Relaxed surfaces of ZnLi2SiSe4 (I-42m)

Miller indices refer to the conventional cell with roughly a = 5.6 Å, c = 11.4 Å. A slab's termination, or an adsorbate's site, needn't be the most stable one. Unless it was free, the lattice is the bulk crystal's, which may come from another functional.

A (001) slab (6 Li, 12 Se, 3 Si and 3 Zn atoms), relaxed in r2SCAN+rVV10:
24
Lattice="5.4721 0 0 0 5.4721 0 0 0 31.7341" pbc="T T F"
Li 0 2.736 7.617
Se 1.417 1.133 8.571
Se 4.055 4.339 8.571
Si 0 0 9.966
Zn 2.736 2.736 9.967
Se 4.209 1.306 11.355
Se 1.264 4.166 11.355
Li 2.736 0 12.897
Li 0 2.736 12.942
Se 1.456 1.447 14.484
Se 4.016 4.025 14.484
Zn 0 0 15.867
Si 2.736 2.736 15.867
Se 4.016 1.447 17.25
Se 1.456 4.025 17.25
Li 2.736 0 18.837
Li 0 2.736 18.792
Se 1.264 1.306 20.379
Se 4.209 4.166 20.379
Si 0 0 21.768
Zn 2.736 2.736 21.767
Se 4.055 1.133 23.163
Se 1.417 4.339 23.163
Li 0 2.736 24.117

A (217) slab (16 Li, 32 Se, 8 Si and 8 Zn atoms), relaxed in r2SCAN+rVV10 with the first 24 atoms held:
64
Lattice="10.4674 0 0 -1.4303 12.152 0 0 0 25.5377" pbc="T T F"
Li 5.689 3.134 10.88
Se 7.196 10.05 11.191
Zn -0.975 10.974 11.227
Se 1.905 5.881 11.347
Li 4.259 6.661 11.573
Se 7.371 1.521 11.757
Si 9.492 2.349 11.92
Se 0.562 9.194 11.999
Li 2.828 10.189 12.267
Se 5.766 4.953 12.577
Zn 8.062 5.877 12.614
Se 0.475 0.785 12.734
Li 2.828 1.565 12.96
Se 4.51 8.577 13.144
Si 6.632 9.405 13.307
Se 9.599 4.097 13.385
Li 1.398 5.093 13.654
Zn 6.632 0.781 14
Se 2.905 12.009 13.964
Se 8.082 7.84 14.121
Li -0.032 8.62 14.347
Se 3.08 3.48 14.531
Si 5.201 4.308 14.694
Se 6.739 11.153 14.772
Se 3.985 0.763 7.029
Se 2.62 4.665 7.622
Zn 4.574 11.943 7.561
Se 6.724 11.255 7.748
Li 9.827 0.852 8.306
Se 6.245 3.975 8.434
Si 4.545 5.309 8.354
Se 0.79 7.955 8.384
Zn 2.882 8.771 8.993
Li 7.227 8.824 8.986
Se -0.211 11.513 8.959
Si 3.247 0.306 9.116
Li 8.518 4.779 9.06
Se 4.919 7.418 9.074
Se 10.049 2.951 9.76
Zn 1.884 3.87 9.875
Se 3.408 10.94 9.944
Li 5.883 11.775 10.103
Se 8.662 6.772 10.401
Si 0.376 7.433 10.52
Se 3.432 2.076 10.592
Li 10.437 0.24 15.098
Zn 4.287 7.959 15.41
Se 6.564 2.708 15.592
Li 8.679 3.92 15.807
Se 0.968 6.336 15.794
Se 0.029 10.544 15.893
Si 2.137 11.209 16.013
Se 5.345 5.967 16.28
Se 0.073 2.375 16.617
Li 9.173 7.212 16.642
Zn 2.463 2.428 16.732
Li 4.984 11.442 16.654
Se 3.45 9.518 16.989
Si 0.429 4.585 17.304
Li 2.961 6.246 17.3
Se 3.89 0.663 17.616
Li 4.943 3.176 17.551
Se 8.92 5.219 18.092
Se 2.334 4.235 18.554

A (103) slab (8 Li, 16 Se, 4 Si and 4 Zn atoms), relaxed in r2SCAN+rVV10 with the first 12 atoms held:
32
Lattice="5.4721 0 0 -2.736 10.1035 0 0 0 26.4002" pbc="T T F"
Se 1.284 5.285 10.97
Li 0 7.376 11.393
Se 1.452 9.33 11.914
Zn 2.736 1.213 12.191
Se 4.188 3.198 12.468
Li 2.736 5.153 12.989
Se -1.452 7.243 13.412
Si 2.736 9.093 13.786
Se 1.284 0.84 14.161
Li 0 2.93 14.584
Se 1.452 4.885 15.104
Zn 0 6.871 15.382
Se 1.384 6.099 7.033
Se 1.196 9.801 7.544
Si 0.412 7.817 7.935
Li 2.788 1.777 8.34
Se 4.337 3.705 8.612
Zn 2.776 5.522 9.009
Se -1.347 7.662 9.296
Li 2.642 9.707 9.683
Se 1.272 1.594 10.239
Si -0.025 3.45 10.573
Se 1.419 8.858 15.635
Li 2.62 0.643 16.371
Se 4.067 2.822 16.678
Si 2.769 4.711 16.94
Se -1.422 6.549 17.376
Li 2.733 8.724 17.729
Zn 0.608 2.303 18.101
Se 1.507 0.275 18.548
Se 1.714 4.364 18.94
Li -0.734 4.857 19.024

A (102) slab (12 Li, 24 Se, 6 Si and 6 Zn atoms), relaxed in r2SCAN+rVV10:
48
Lattice="5.4721 0 0 0 16.0812 0 0 0 24.3276" pbc="T T F"
Se 4.067 8.294 6.723
Se 3.854 0.059 6.894
Se 4.098 12.446 7.134
Se 4.376 4.304 7.172
Li 2.753 10.2 7.237
Li 2.829 2.379 7.283
Zn 3.125 6.396 7.573
Si 3.052 14.299 7.685
Li 5.274 8.343 8.841
Li 5.37 0.44 8.984
Si 0.014 4.357 9.133
Se 1.312 14.381 9.057
Se 1.298 2.459 9.175
Se 1.253 6.27 9.173
Se 1.402 10.325 9.324
Zn 5.423 12.24 9.266
Se 4.185 4.47 11.023
Se 4.037 8.637 11.131
Se 4.17 0.466 11.224
Zn 2.728 2.492 11.18
Li 2.72 6.5 11.172
Si 2.698 10.465 11.204
Se 3.918 12.412 11.182
Li 2.67 14.575 11.203
Si 5.434 0.623 13.124
Zn 5.465 8.596 13.148
Se 1.434 10.622 13.104
Li 5.406 12.594 13.125
Se 1.182 14.758 13.146
Se 1.301 2.451 13.197
Li 5.456 4.587 13.155
Se 1.449 6.617 13.304
Se 4.138 0.763 15.004
Zn 2.687 14.929 15.062
Se 3.989 4.817 15.154
Si 2.75 6.731 15.195
Se 4.034 8.629 15.152
Li 2.634 10.647 15.344
Se 4.048 12.788 15.27
Li 2.538 2.745 15.487
Si 0.316 12.87 16.643
Zn 0.389 4.692 16.755
Li 0.093 8.708 17.045
Li 0.017 0.888 17.09
Se 1.64 6.783 17.156
Se 1.362 14.723 17.194
Se 1.118 11.029 17.434
Se 1.331 2.794 17.605
